Relaxed point defects in Sc2O3 (R-3c)

Each is one defect in a periodic cell, named by the atoms that it adds and removes. Nearby atoms may have rearranged, and its site needn't be the most stable one. Unless it was free, the lattice is the bulk crystal's, which may come from another functional.

One interstitial Ni atom (NiO114Sc76, charge +2, atomic moments summing to 1.9 μB), relaxed in r2SCAN:
191
Lattice="0 0 -14.2216 7.999 10.7758 4.7405 13.3316 -1.5394 -4.7405" pbc="T T T"
O 14.398 0.005 -17.777
Sc 10.654 -0.03 -16.264
O 7.208 -0.156 -15.409
O 12.533 -0.138 -15.423
O 15.196 1.703 -15.41
O 15.201 4.468 -15.41
O 9.904 1.65 -15.285
O 12.283 3.135 -15.286
Sc 7.984 1.528 -14.511
Sc 13.349 1.532 -14.512
Sc 16.006 6.164 -14.537
Sc 16.005 3.079 -13.897
Sc 18.671 7.696 -13.897
Sc 10.665 3.079 -13.713
O 19.472 9.441 -13.054
O 8.774 0.145 -13.022
O 3.457 0.171 -13.042
O 14.134 0.151 -13.038
O 6.395 1.538 -13.037
O 11.75 1.525 -12.993
O 3.46 2.924 -13.044
O 8.778 2.916 -12.992
O 14.151 2.908 -13.023
O 11.468 4.795 -12.993
O 16.799 4.78 -13.036
O 14.417 6.168 -13.043
O 16.807 7.545 -13.034
Sc 5.322 -0.005 -12.175
Sc 10.655 -0.029 -12.187
Sc 7.979 4.641 -12.186
Sc 13.361 4.624 -12.186
Sc 15.994 9.235 -12.173
Sc 2.668 1.543 -11.528
Sc 7.969 1.533 -11.516
Sc 13.351 1.516 -11.517
Sc 5.323 6.165 -11.527
Sc 10.675 6.187 -11.516
Sc 16.008 6.163 -11.528
O 1.592 -0.002 -10.67
O 6.913 -0.01 -10.659
O 12.26 -0.026 -10.68
O 4.532 1.379 -10.667
O 9.863 1.362 -10.709
O 15.215 1.374 -10.659
O 12.552 3.242 -10.71
O 7.179 3.25 -10.68
O 4.255 4.62 -10.67
O 9.58 4.632 -10.709
O 14.936 4.62 -10.666
O 7.196 6.007 -10.665
O 12.557 6.012 -10.68
O 17.874 5.988 -10.661
O 9.867 7.872 -10.659
O 15.204 7.861 -10.67
O 12.26 9.241 -10.666
O 17.599 9.233 -10.669
Sc 10.665 3.079 -9.99
Sc 5.324 3.08 -9.806
Sc 16.002 3.075 -9.801
Sc 8.001 7.702 -9.801
Sc 13.336 7.703 -9.806
Sc 18.665 7.687 -9.797
Sc 5.323 -0.005 -9.166
Sc 10.668 -0.019 -9.191
Sc 7.981 4.626 -9.19
Sc 13.347 4.629 -9.191
Sc 10.665 9.247 -9.165
Sc 15.993 9.231 -9.156
O 11.523 1.705 -8.417
O 9.047 3.024 -8.417
O 11.426 4.508 -8.417
O 3.457 -0.17 -8.302
O 14.136 -0.155 -8.293
O 8.813 -0.147 -8.279
O 6.129 1.691 -8.293
O 3.744 3.078 -8.293
O 14.385 3.088 -8.279
O 6.134 4.455 -8.293
O 16.796 4.456 -8.292
O 8.798 6.296 -8.279
O 14.122 6.314 -8.293
O 6.407 7.7 -8.292
O 11.73 7.701 -8.293
O 17.07 7.693 -8.295
O 8.801 9.071 -8.287
O 14.125 9.073 -8.292
O 19.463 9.061 -8.303
Sc 2.676 1.533 -7.435
Sc 7.967 1.535 -7.439
Sc 13.352 1.514 -7.439
Sc 5.331 6.155 -7.435
Sc 10.676 6.188 -7.438
Sc 15.996 6.161 -7.435
Sc 8.007 10.773 -7.428
Sc 10.666 3.079 -7.165
Sc 5.328 3.081 -6.789
Sc 16.005 3.084 -6.794
Sc 7.991 7.7 -6.794
Sc 13.335 7.7 -6.789
Sc 18.663 7.686 -6.787
O 1.873 0.157 -5.926
O 7.246 0.173 -5.909
O 12.528 0.174 -5.928
O 4.271 1.533 -5.928
O 14.892 1.572 -5.909
O 9.681 1.657 -5.896
O 7.219 2.919 -5.927
O 12.39 2.937 -5.895
O 9.926 4.643 -5.896
O 4.539 4.773 -5.919
O 15.194 4.774 -5.926
O 12.249 6.143 -5.927
O 6.932 6.153 -5.926
O 17.579 6.158 -5.92
O 9.857 7.493 -5.908
O 15.195 7.537 -5.918
O 7.197 9.402 -5.934
O 12.522 9.39 -5.928
O 17.863 9.386 -5.925
Sc 5.335 -0.005 -5.064
Sc 10.663 -0.024 -5.079
Sc 7.98 4.633 -5.078
Sc 13.354 4.628 -5.078
Sc 10.659 9.238 -5.065
Sc 15.993 9.235 -5.06
Ni 10.665 3.079 -4.74
Sc 2.676 1.535 -4.425
Sc 7.977 1.531 -4.403
Sc 13.351 1.525 -4.403
Sc 5.329 6.153 -4.417
Sc 10.668 6.181 -4.402
Sc 15.995 6.164 -4.417
Sc 7.998 10.771 -4.421
O 3.752 0 -3.561
O 9.081 0.014 -3.554
O 6.137 1.383 -3.555
O 11.405 1.514 -3.586
O 8.941 3.221 -3.586
O 14.112 3.239 -3.554
O 11.65 4.501 -3.585
O 6.439 4.586 -3.573
O 17.059 4.626 -3.553
O 8.803 5.984 -3.554
O 14.084 5.986 -3.572
O 6.129 7.843 -3.553
O 11.462 7.849 -3.556
O 16.791 7.857 -3.551
O 9.069 9.231 -3.563
O 19.738 9.242 -3.553
O 3.455 3.236 -3.547
O 14.407 9.245 -3.547
Sc 5.326 3.073 -2.687
Sc 16.002 3.077 -2.692
Sc 7.999 7.702 -2.691
Sc 13.33 7.706 -2.687
Sc 18.667 7.697 -2.694
Sc 10.665 3.079 -2.316
Sc 15.999 9.229 -2.053
Sc 5.334 -0.003 -2.046
Sc 7.978 4.643 -2.042
Sc 13.363 4.624 -2.043
Sc 10.662 9.237 -2.046
O 1.87 -0.146 -1.187
O 4.534 1.702 -1.19
O 6.946 3.07 -1.202
O 4.544 4.46 -1.194
O 7.195 6.313 -1.188
O 12.517 6.305 -1.202
O 17.874 6.329 -1.179
O 9.592 7.692 -1.188
O 14.922 7.69 -1.193
O 7.204 9.072 -1.188
O 12.538 9.077 -1.189
O 17.868 9.085 -1.185
O 9.808 4.453 -1.064
Sc 2.67 1.545 -0.324
Sc 5.323 6.162 -0.315
Sc 10.663 6.177 -0.29
Sc 8.002 10.768 -0.325
Sc 5.329 3.083 0.32
Sc 7.995 7.704 0.325
Sc 13.337 7.699 0.32
O 6.114 4.784 1.178
O 9.07 6.183 1.199
O 6.125 7.541 1.186
O 11.466 7.547 1.185
O 8.794 9.4 1.188
O 14.134 9.397 1.178
Sc 10.666 9.248 2.046
Sc 7.999 10.771 2.691
O 6.929 9.242 3.563

One interstitial Ni atom (NiO114Sc76), relaxed in r2SCAN:
191
Lattice="0 0 -14.2216 7.999 10.7758 4.7405 13.3316 -1.5394 -4.7405" pbc="T T T"
O 14.408 -0.003 -17.77
Sc 16.052 2.999 -16.694
Sc 10.67 0.003 -16.274
O 7.205 -0.151 -15.415
O 12.538 -0.158 -15.405
O 9.875 1.699 -15.409
O 12.27 3.079 -15.407
O 15.235 1.632 -15.307
O 15.184 4.439 -15.34
Sc 8.005 1.543 -14.548
Sc 13.33 1.533 -14.526
Sc 15.998 6.155 -14.531
Sc 10.667 3.08 -13.903
Sc 18.665 7.696 -13.903
Sc 16.001 3.075 -13.802
O 3.464 0.137 -13.031
O 14.113 0.147 -13.019
O 8.799 0.164 -13.039
O 6.412 1.541 -13.043
O 11.737 1.54 -13.035
O 3.497 2.877 -12.984
O 8.8 2.924 -13.039
O 14.12 2.915 -13.009
O 11.457 4.778 -13.039
O 16.798 4.786 -13.009
O 14.404 6.164 -13.027
O 16.797 7.54 -13.038
O 19.462 9.393 -13.039
Sc 5.339 0.005 -12.174
Sc 10.665 -0.001 -12.175
Sc 7.997 4.616 -12.174
Sc 13.322 4.626 -12.172
Sc 16 9.241 -12.178
Sc 21.327 9.234 -12.172
Sc 2.674 1.495 -11.519
Sc 8.002 1.547 -11.536
Sc 13.323 1.537 -11.518
Sc 5.346 6.165 -11.534
Sc 10.659 6.158 -11.533
Sc 16.003 6.168 -11.524
O 1.588 -0.025 -10.664
O 6.925 0.018 -10.666
O 12.255 -0.003 -10.662
O 4.539 1.373 -10.65
O 9.868 1.382 -10.668
O 15.201 1.374 -10.679
O 7.201 3.238 -10.664
O 12.527 3.244 -10.667
O 9.592 4.619 -10.668
O 14.924 4.622 -10.679
O 7.205 6.002 -10.67
O 12.528 5.999 -10.671
O 17.877 6.004 -10.671
O 9.863 7.855 -10.671
O 15.202 7.864 -10.67
O 12.254 9.238 -10.674
O 17.593 9.244 -10.674
O 4.302 4.647 -10.574
Sc 5.345 3.064 -9.777
Sc 10.663 3.081 -9.805
Sc 16 3.077 -9.846
Sc 7.999 7.698 -9.804
Sc 13.327 7.702 -9.816
Sc 18.663 7.705 -9.808
Sc 5.326 -0.007 -9.158
Sc 10.668 0 -9.161
Sc 8.002 4.619 -9.161
Sc 13.332 4.621 -9.164
Sc 10.662 9.231 -9.164
Sc 15.994 9.253 -9.17
O 3.459 -0.167 -8.295
O 8.801 -0.152 -8.293
O 14.124 -0.168 -8.307
O 6.131 1.688 -8.287
O 11.456 1.697 -8.302
O 14.396 3.048 -8.346
O 3.75 3.069 -8.26
O 9.071 3.079 -8.298
O 6.148 4.445 -8.278
O 11.466 4.461 -8.295
O 16.795 4.47 -8.346
O 8.794 6.319 -8.299
O 14.123 6.339 -8.334
O 6.405 7.697 -8.301
O 11.733 7.696 -8.305
O 17.081 7.728 -8.313
O 8.793 9.079 -8.299
O 14.124 9.089 -8.308
O 19.465 9.079 -8.296
Sc 16 6.183 -7.497
Sc 2.66 1.526 -7.431
Sc 8.002 1.539 -7.43
Sc 13.325 1.526 -7.446
Sc 5.346 6.154 -7.436
Sc 10.663 6.161 -7.433
Sc 16.003 3.067 -6.899
Sc 5.338 3.066 -6.773
Sc 10.661 3.075 -6.797
Sc 7.997 7.701 -6.792
Sc 13.33 7.704 -6.805
Sc 18.66 7.701 -6.796
O 15.095 4.878 -6.11
O 14.93 1.497 -5.966
O 17.571 6.156 -5.951
O 15.21 7.591 -5.954
O 12.526 0.147 -5.934
O 1.866 0.153 -5.923
O 7.204 0.155 -5.924
O 4.258 1.524 -5.925
O 9.594 1.537 -5.928
O 7.209 2.914 -5.921
O 12.527 2.905 -5.933
O 4.541 4.777 -5.941
O 9.872 4.774 -5.925
O 6.932 6.157 -5.929
O 12.235 6.189 -5.934
O 9.856 7.538 -5.923
O 7.197 9.396 -5.929
O 12.533 9.394 -5.928
O 17.87 9.4 -5.929
Sc 5.334 -0.005 -5.06
Sc 10.661 -0.003 -5.064
Sc 8.003 4.614 -5.065
Sc 13.262 4.629 -5.074
Sc 10.666 9.225 -5.057
Sc 16.002 9.271 -5.067
Ni 15.59 3.787 -4.615
Sc 15.969 6.238 -4.468
Sc 2.665 1.533 -4.423
Sc 8.003 1.538 -4.419
Sc 13.333 1.517 -4.441
Sc 5.342 6.157 -4.431
Sc 10.649 6.165 -4.416
Sc 7.999 10.77 -4.418
O 3.737 -0.002 -3.556
O 9.075 0.001 -3.557
O 6.136 1.371 -3.557
O 11.469 1.378 -3.562
O 3.487 3.234 -3.596
O 8.8 3.236 -3.556
O 6.409 4.615 -3.566
O 17.071 4.593 -3.555
O 8.786 6.001 -3.557
O 14.099 6.016 -3.559
O 6.123 7.857 -3.558
O 16.8 7.876 -3.559
O 9.066 9.231 -3.552
O 14.404 9.236 -3.556
O 19.735 9.235 -3.556
O 14.126 3.184 -3.501
O 11.721 4.626 -3.55
O 11.452 7.854 -3.548
Sc 5.345 3.073 -2.698
Sc 10.668 3.076 -2.692
Sc 7.989 7.696 -2.69
Sc 13.323 7.704 -2.685
Sc 18.662 7.7 -2.691
Sc 5.331 -0.003 -2.051
Sc 7.998 4.619 -2.051
Sc 13.338 4.627 -2.042
Sc 10.657 9.231 -2.044
Sc 15.996 9.234 -2.049
O 1.87 -0.16 -1.184
O 4.537 1.694 -1.187
O 6.938 3.073 -1.192
O 4.559 4.446 -1.221
O 9.869 4.458 -1.186
O 7.193 6.314 -1.186
O 12.533 6.313 -1.179
O 17.86 6.314 -1.189
O 9.585 7.692 -1.184
O 14.926 7.691 -1.184
O 7.193 9.074 -1.186
O 12.528 9.075 -1.18
O 17.864 9.075 -1.183
Sc 2.675 1.536 -0.313
Sc 5.311 6.155 -0.333
Sc 10.66 6.157 -0.322
Sc 7.994 10.769 -0.323
Sc 5.332 3.079 0.317
Sc 7.989 7.691 0.32
Sc 13.329 7.694 0.325
O 6.126 4.775 1.187
O 9.065 6.155 1.183
O 6.119 7.54 1.182
O 11.46 7.536 1.185
O 8.792 9.388 1.183
O 14.128 9.39 1.185
Sc 10.662 9.235 2.045
Sc 8.003 10.77 2.689
O 6.925 9.233 3.552

One interstitial Ni atom (NiO114Sc76, charge +1, atomic moments summing to 1 μB), relaxed in r2SCAN:
191
Lattice="0 0 -14.2216 7.999 10.7758 4.7405 13.3316 -1.5394 -4.7405" pbc="T T T"
O 14.414 0.017 -17.752
Sc 16.044 2.99 -16.634
Sc 10.669 -0.001 -16.265
O 12.538 -0.163 -15.4
O 7.205 -0.145 -15.41
O 9.87 1.702 -15.406
O 12.281 3.07 -15.416
O 15.233 1.633 -15.295
O 15.18 4.429 -15.321
Sc 8 1.549 -14.542
Sc 13.325 1.525 -14.513
Sc 15.996 6.155 -14.527
Sc 10.665 3.08 -13.9
Sc 18.668 7.7 -13.898
Sc 16 3.077 -13.774
O 3.463 0.135 -13.017
O 14.113 0.138 -13.018
O 8.8 0.167 -13.039
O 6.414 1.532 -13.029
O 11.731 1.537 -13.033
O 8.797 2.926 -13.038
O 14.121 2.913 -13.001
O 11.454 4.779 -13.04
O 16.803 4.786 -13.006
O 14.405 6.169 -13.03
O 16.798 7.545 -13.039
O 19.468 9.398 -13.038
O 3.53 2.838 -12.908
Sc 5.34 -0.004 -12.158
Sc 10.663 -0.008 -12.168
Sc 7.998 4.617 -12.17
Sc 13.321 4.63 -12.182
Sc 16.002 9.245 -12.175
Sc 2.68 1.48 -11.485
Sc 8.007 1.54 -11.526
Sc 13.314 1.535 -11.519
Sc 5.351 6.165 -11.524
Sc 10.658 6.162 -11.531
Sc 16.007 6.178 -11.528
O 1.586 -0.039 -10.652
O 6.933 0.002 -10.661
O 12.257 -0.005 -10.653
O 9.872 1.38 -10.663
O 15.199 1.362 -10.698
O 7.204 3.236 -10.664
O 12.516 3.246 -10.677
O 9.59 4.619 -10.668
O 14.918 4.628 -10.7
O 7.2 6.003 -10.665
O 12.529 6.004 -10.672
O 17.884 6.012 -10.679
O 9.867 7.862 -10.667
O 15.202 7.869 -10.667
O 12.26 9.24 -10.665
O 17.593 9.243 -10.668
O 4.548 1.361 -10.627
O 4.299 4.652 -10.565
Sc 16.002 3.077 -9.952
Sc 5.354 3.063 -9.769
Sc 10.661 3.081 -9.8
Sc 8.004 7.699 -9.796
Sc 13.333 7.701 -9.807
Sc 18.665 7.705 -9.802
Sc 10.666 -0.001 -9.159
Sc 8.007 4.616 -9.155
Sc 13.321 4.625 -9.185
Sc 10.666 9.23 -9.156
Sc 15.996 9.251 -9.166
Sc 5.335 -0.013 -9.145
O 14.382 3.027 -8.4
O 16.769 4.503 -8.406
O 3.464 -0.179 -8.289
O 8.801 -0.164 -8.289
O 14.147 -0.149 -8.272
O 6.14 1.686 -8.282
O 11.47 1.694 -8.288
O 3.751 3.065 -8.259
O 9.078 3.077 -8.289
O 6.154 4.446 -8.278
O 11.468 4.459 -8.291
O 8.798 6.316 -8.294
O 14.122 6.322 -8.316
O 6.411 7.7 -8.302
O 11.736 7.692 -8.295
O 17.075 7.719 -8.301
O 8.798 9.078 -8.294
O 14.129 9.082 -8.295
O 19.464 9.073 -8.287
Sc 15.991 6.192 -7.463
Sc 2.661 1.516 -7.436
Sc 8.011 1.534 -7.425
Sc 13.314 1.538 -7.422
Sc 5.355 6.158 -7.441
Sc 10.662 6.156 -7.43
Sc 7.999 10.773 -7.426
Sc 15.99 3.1 -7.091
Sc 5.35 3.059 -6.777
Sc 10.666 3.081 -6.785
Sc 8.003 7.702 -6.787
Sc 13.328 7.701 -6.797
Sc 18.665 7.697 -6.789
O 4.553 4.778 -5.96
O 15.156 4.804 -6.035
O 1.869 0.149 -5.917
O 7.207 0.154 -5.917
O 12.573 0.17 -5.904
O 4.264 1.518 -5.931
O 9.605 1.537 -5.92
O 15.004 1.645 -5.861
O 7.215 2.914 -5.913
O 12.546 2.919 -5.923
O 9.868 4.771 -5.916
O 17.581 6.141 -5.939
O 6.937 6.155 -5.924
O 12.251 6.167 -5.925
O 9.866 7.525 -5.916
O 15.205 7.554 -5.937
O 7.197 9.394 -5.928
O 12.537 9.386 -5.916
O 17.869 9.392 -5.921
Sc 5.336 -0.007 -5.058
Sc 10.672 -0.003 -5.06
Sc 8.002 4.615 -5.053
Sc 13.316 4.639 -5.087
Sc 16.002 9.248 -5.06
Sc 10.669 9.214 -5.048
Ni 15.921 3.253 -4.734
Sc 2.67 1.529 -4.436
Sc 8.005 1.538 -4.416
Sc 13.328 1.536 -4.399
Sc 10.659 6.148 -4.409
Sc 5.347 6.166 -4.445
Sc 15.991 6.191 -4.442
Sc 7.998 10.759 -4.411
O 3.742 0.004 -3.55
O 9.084 0.003 -3.557
O 3.507 3.25 -3.644
O 14.229 3.245 -3.572
O 11.758 4.601 -3.563
O 16.994 4.563 -3.572
O 14.134 5.993 -3.567
O 6.128 7.853 -3.551
O 16.8 7.85 -3.557
O 6.132 1.388 -3.547
O 11.471 1.385 -3.55
O 8.791 3.236 -3.545
O 6.387 4.624 -3.533
O 8.792 5.996 -3.545
O 11.46 7.839 -3.543
O 9.072 9.225 -3.544
O 14.411 9.225 -3.549
O 19.744 9.246 -3.543
Sc 5.34 3.063 -2.674
Sc 10.666 3.083 -2.686
Sc 7.996 7.698 -2.685
Sc 13.333 7.69 -2.688
Sc 18.669 7.705 -2.687
Sc 13.348 4.621 -2.051
Sc 5.331 0.001 -2.043
Sc 8.004 4.618 -2.043
Sc 10.664 9.224 -2.038
Sc 15.998 9.234 -2.043
O 1.879 -0.14 -1.172
O 4.532 1.705 -1.169
O 6.903 3.104 -1.166
O 9.877 4.46 -1.186
O 7.195 6.313 -1.178
O 12.542 6.304 -1.185
O 17.86 6.313 -1.19
O 9.585 7.691 -1.174
O 14.929 7.688 -1.185
O 7.197 9.078 -1.173
O 12.539 9.071 -1.183
O 17.873 9.078 -1.185
O 4.41 4.466 -1.131
Sc 2.679 1.537 -0.28
Sc 5.339 6.161 -0.328
Sc 10.67 6.157 -0.318
Sc 7.999 10.773 -0.311
Sc 7.998 7.7 0.33
Sc 13.334 7.699 0.325
Sc 5.334 3.064 0.361
O 6.112 4.782 1.195
O 9.064 6.158 1.187
O 6.102 7.53 1.177
O 11.463 7.541 1.185
O 8.797 9.396 1.196
O 14.128 9.399 1.191
Sc 10.672 9.238 2.053
Sc 8.009 10.772 2.702
O 6.928 9.232 3.555

One interstitial Co atom (CoO48Sc32, charge +3), relaxed in r2SCAN:
81
Lattice="-5.3327 -9.2364 0 -10.6653 0 0 -5.3327 -3.0788 -9.4811" pbc="T T T"
Sc -10.654 -9.264 -9.188
Sc -13.341 -4.624 -9.188
Sc -7.978 -4.617 -9.188
Sc -15.986 -9.25 -8.965
O -9.791 -7.541 -8.428
O -12.278 -6.232 -8.427
O -9.901 -4.732 -8.428
O -9.578 -10.781 -8.292
O -15.19 -4.796 -8.29
O -7.202 -2.927 -8.291
O -14.893 -10.783 -8.226
O -17.863 -9.429 -8.229
O -12.476 -9.387 -8.231
O -15.209 -7.534 -8.227
O -6.96 -6.136 -8.233
O -12.535 -2.984 -8.231
Sc -13.358 -7.696 -7.431
Sc -7.983 -7.746 -7.431
Sc -10.629 -3.066 -7.43
Sc -5.324 -3.089 -7.45
Sc -10.656 -6.167 -7.191
Sc -18.671 -10.806 -6.759
Sc -13.299 -10.789 -6.757
Sc -15.998 -6.148 -6.759
O -16.794 -11.007 -5.896
O -11.436 -10.953 -5.908
O -14.064 -9.063 -5.895
O -8.793 -9.071 -5.917
O -17.112 -7.671 -5.896
O -14.101 -6.332 -5.917
O -6.12 -4.453 -5.909
O -14.41 -3.101 -5.908
O -9.075 -3.103 -5.915
O -11.588 -7.509 -5.825
O -9.028 -6.305 -5.823
O -11.351 -4.69 -5.823
Sc -10.652 -9.271 -5.082
Sc -15.99 -9.248 -5.055
Sc -13.345 -4.62 -5.08
Sc -7.967 -4.613 -5.084
Co -10.656 -6.169 -4.737
Sc -13.343 -7.724 -4.391
Sc -7.966 -7.718 -4.393
Sc -10.661 -3.064 -4.393
Sc -5.326 -3.09 -4.42
O -9.961 -7.646 -3.653
O -12.282 -6.034 -3.652
O -9.724 -4.828 -3.652
O -12.239 -9.235 -3.558
O -6.903 -9.238 -3.567
O -15.192 -7.886 -3.567
O -7.212 -6.005 -3.558
O -4.202 -4.667 -3.581
O -12.52 -3.266 -3.557
O -7.25 -3.274 -3.579
O -9.877 -1.383 -3.566
O -4.52 -1.33 -3.579
Sc -5.315 -6.192 -2.717
Sc -8.015 -1.547 -2.717
Sc -2.643 -1.53 -2.717
Sc -10.659 -6.17 -2.284
Sc -10.686 -9.275 -2.045
Sc -15.99 -9.246 -2.025
Sc -13.332 -4.591 -2.046
Sc -7.958 -4.644 -2.044
O -14.112 -9.408 -1.184
O -8.78 -9.354 -1.244
O -6.125 -7.54 -1.184
O -14.353 -6.202 -1.244
O -6.105 -4.805 -1.249
O -8.837 -2.951 -1.246
O -3.45 -2.909 -1.248
O -11.735 -1.558 -1.184
O -6.42 -1.557 -1.248
O -11.412 -7.607 -1.048
O -9.038 -6.104 -1.047
O -11.523 -4.797 -1.048
Sc -5.325 -3.09 -0.509
Sc -13.338 -7.718 -0.287
Sc -7.975 -7.714 -0.289
Sc -10.658 -3.073 -0.287

One interstitial Co atom (CoO48Sc32, charge +2, atomic moments summing to 1 μB), loosely relaxed in r2SCAN:
81
Lattice="-5.3327 -9.2364 0 -10.6653 0 0 -5.3327 -3.0788 -9.4811" pbc="T T T"
Sc -10.675 -9.255 -9.19
Sc -13.358 -4.614 -9.182
Sc -8.006 -4.616 -9.18
Sc -16.009 -9.253 -8.987
O -9.811 -7.54 -8.417
O -12.301 -6.222 -8.424
O -9.92 -4.749 -8.404
O -9.601 -10.778 -8.296
O -12.517 -9.406 -8.268
O -15.211 -4.786 -8.287
O -7.223 -2.93 -8.292
O -14.925 -10.798 -8.238
O -17.885 -9.413 -8.235
O -15.242 -7.53 -8.238
O -6.972 -6.126 -8.238
O -12.548 -2.963 -8.239
Sc -13.366 -7.715 -7.439
Sc -8 -7.725 -7.426
Sc -10.657 -3.085 -7.41
Sc -5.347 -3.083 -7.444
Sc -10.697 -6.199 -7.142
Sc -18.687 -10.793 -6.766
Sc -13.333 -10.79 -6.765
Sc -16.013 -6.143 -6.758
O -11.72 -7.66 -5.961
O -16.819 -10.991 -5.896
O -11.462 -10.953 -5.919
O -14.139 -9.079 -5.92
O -8.815 -9.063 -5.923
O -17.127 -7.665 -5.896
O -14.121 -6.318 -5.924
O -6.143 -4.45 -5.904
O -14.42 -3.093 -5.916
O -9.088 -3.093 -5.902
O -9.007 -6.295 -5.831
O -11.375 -4.641 -5.84
Sc -10.686 -9.258 -5.101
Sc -16.022 -9.244 -5.055
Sc -13.351 -4.616 -5.078
Sc -7.991 -4.603 -5.047
Co -10.677 -6.161 -4.738
Sc -13.362 -7.721 -4.428
Sc -8.002 -7.707 -4.397
Sc -10.667 -3.065 -4.374
Sc -5.331 -3.079 -4.421
O -12.265 -9.231 -3.574
O -6.933 -9.229 -3.559
O -15.21 -7.873 -3.572
O -9.978 -7.682 -3.635
O -12.347 -6.028 -3.644
O -7.232 -6.005 -3.55
O -4.226 -4.657 -3.579
O -12.538 -3.26 -3.552
O -7.214 -3.244 -3.555
O -9.891 -1.37 -3.557
O -4.534 -1.332 -3.579
O -9.634 -4.663 -3.515
Sc -5.34 -6.18 -2.717
Sc -8.02 -1.533 -2.71
Sc -2.666 -1.529 -2.71
Sc -10.656 -6.124 -2.333
Sc -10.696 -9.238 -2.065
Sc -16.006 -9.24 -2.031
Sc -13.353 -4.598 -2.049
Sc -7.988 -4.607 -2.036
O -14.13 -9.393 -1.184
O -8.805 -9.36 -1.236
O -6.142 -7.537 -1.188
O -14.381 -6.196 -1.236
O -6.111 -4.793 -1.238
O -8.837 -2.917 -1.207
O -3.467 -2.909 -1.24
O -11.752 -1.545 -1.179
O -6.428 -1.525 -1.238
O -11.434 -7.574 -1.071
O -9.052 -6.101 -1.051
O -11.542 -4.782 -1.058
Sc -5.344 -3.07 -0.489
Sc -13.347 -7.706 -0.295
Sc -7.996 -7.709 -0.294
Sc -10.678 -3.068 -0.285

One interstitial Co atom (CoO48Sc32, charge +4, atomic moments summing to 1 μB), loosely relaxed in r2SCAN:
81
Lattice="-5.3327 -9.2364 0 -10.6653 0 0 -5.3327 -3.0788 -9.4811" pbc="T T T"
Sc -10.652 -9.272 -9.188
Sc -13.345 -4.624 -9.187
Sc -7.972 -4.614 -9.189
Sc -15.99 -9.247 -8.95
O -9.783 -7.542 -8.437
O -12.277 -6.239 -8.433
O -9.905 -4.721 -8.441
O -9.576 -10.783 -8.29
O -15.19 -4.799 -8.289
O -7.203 -2.926 -8.29
O -14.887 -10.77 -8.223
O -17.86 -9.439 -8.223
O -12.469 -9.381 -8.221
O -15.217 -7.531 -8.224
O -6.965 -6.131 -8.223
O -12.534 -2.994 -8.221
Sc -5.324 -3.091 -7.456
Sc -7.975 -7.76 -7.444
Sc -13.376 -7.695 -7.446
Sc -10.618 -3.047 -7.448
Sc -10.644 -6.164 -7.236
Sc -18.676 -10.808 -6.759
Sc -13.295 -10.793 -6.759
Sc -15.994 -6.141 -6.761
O -16.794 -11.021 -5.894
O -11.438 -10.961 -5.904
O -14.049 -9.059 -5.893
O -8.796 -9.063 -5.917
O -17.116 -7.665 -5.895
O -14.084 -6.336 -5.916
O -6.114 -4.45 -5.905
O -14.417 -3.094 -5.902
O -9.086 -3.11 -5.916
O -11.551 -7.471 -5.794
O -9.056 -6.291 -5.814
O -11.343 -4.737 -5.801
Sc -10.65 -9.299 -5.082
Sc -15.986 -9.246 -5.06
Sc -13.37 -4.608 -5.075
Sc -7.95 -4.602 -5.089
Co -10.657 -6.168 -4.738
Sc -13.363 -7.736 -4.386
Sc -7.944 -7.73 -4.401
Sc -5.328 -3.092 -4.415
Sc -10.663 -3.039 -4.393
O -9.97 -7.6 -3.675
O -12.257 -6.046 -3.662
O -9.762 -4.866 -3.68
O -12.227 -9.228 -3.559
O -6.896 -9.244 -3.574
O -15.2 -7.888 -3.571
O -7.229 -6.002 -3.559
O -4.197 -4.673 -3.58
O -12.518 -3.274 -3.558
O -7.264 -3.278 -3.582
O -9.875 -1.377 -3.571
O -4.52 -1.317 -3.581
Sc -5.319 -6.197 -2.715
Sc -8.018 -1.544 -2.716
Sc -2.638 -1.529 -2.716
Sc -10.67 -6.173 -2.239
Sc -10.696 -9.29 -2.027
Sc -15.99 -9.247 -2.019
Sc -13.339 -4.577 -2.031
Sc -7.938 -4.643 -2.029
O -8.78 -9.344 -1.254
O -14.349 -6.207 -1.252
O -6.096 -4.806 -1.251
O -8.845 -2.957 -1.254
O -3.454 -2.899 -1.252
O -6.426 -1.567 -1.252
O -14.111 -9.412 -1.185
O -6.124 -7.539 -1.186
O -11.738 -1.555 -1.185
O -11.409 -7.616 -1.035
O -9.037 -6.098 -1.042
O -11.531 -4.796 -1.038
Sc -5.324 -3.091 -0.525
Sc -13.343 -7.723 -0.286
Sc -7.969 -7.713 -0.288
Sc -10.662 -3.066 -0.287
